Relaxed structures: P4/nmm Bi2OS2(001) on P4/nmm SrHCl(001)

1 cell of Bi2OS2(001) on 1 of SrHCl(001), with [010] along [100]; the film is strained by +3.4% and +3.4% in the plane and −2.2% along its normal. The learned potential PET-MAD placed the film on the substrate, for up to three pairs of terminations. DFT then relaxed up to 6 Å on each side of the interface, with the rest of the substrate held and the rest of the film rigid, and the same atoms of each slab alone.

The interface (8 Bi, 6 Cl, 6 H, 4 O, 8 S and 6 Sr atoms), relaxed in r2SCAN+rVV10:
38
Lattice="4.0846 0 0 0 4.0846 0 0 0 60.48" pbc="T T F"
Cl 2.045 0.005 7.404
Sr 0.003 2.046 8.518
H 0.001 0.001 9.922
H 2.04 2.044 9.921
Sr 2.041 0.002 11.317
Cl 0 2.042 12.369
Cl 2.042 0 14.425
Sr 0 2.042 15.46
H 0 0 16.868
H 2.042 2.042 16.868
Sr 2.042 0 18.276
Cl 0 2.042 19.311
Cl 2.042 0 21.367
Sr 4.083 2.045 22.388
H 4.082 0.004 23.798
H 2.039 2.047 23.798
Sr 2.039 0.006 25.196
Cl 4.082 2.049 26.164
S 2.007 0.02 28.763
Bi 3.753 2.08 29.264
S 3.64 2.096 31.768
Bi 1.571 0.08 33.078
O 3.629 0.067 34.283
O 1.59 2.109 34.284
Bi 3.611 2.122 35.492
S 1.602 0.061 36.801
Bi 1.638 0.039 39.297
S 3.579 2.155 39.58
S 1.541 0.109 42.608
Bi 3.66 2.088 42.892
S 3.638 2.107 45.385
Bi 1.571 0.08 46.696
O 3.629 0.067 47.901
O 1.59 2.109 47.902
Bi 3.611 2.122 49.109
S 1.605 0.06 50.388
Bi 1.695 4.076 52.859
S 3.524 2.183 53.082

The strained slab of P4/nmm Bi2OS2(001) alone (8 Bi, 4 O and 8 S atoms), relaxed in r2SCAN+rVV10:
20
Lattice="4.0846 0 0 0 4.0846 0 0 0 38.4" pbc="T T F"
S 1.758 0.073 7.208
Bi 3.518 2.132 7.434
S 3.628 2.135 9.906
Bi 1.561 0.109 11.189
O 3.619 0.097 12.394
O 1.58 2.139 12.395
Bi 3.601 2.151 13.602
S 1.591 0.091 14.912
Bi 1.627 0.068 17.407
S 3.568 2.185 17.691
S 1.53 0.139 20.718
Bi 3.65 2.118 21.003
S 3.627 2.136 23.496
Bi 1.561 0.109 24.807
O 3.619 0.097 26.012
O 1.58 2.139 26.013
Bi 3.601 2.151 27.22
S 1.595 0.09 28.499
Bi 1.685 0.021 30.97
S 3.513 2.213 31.192
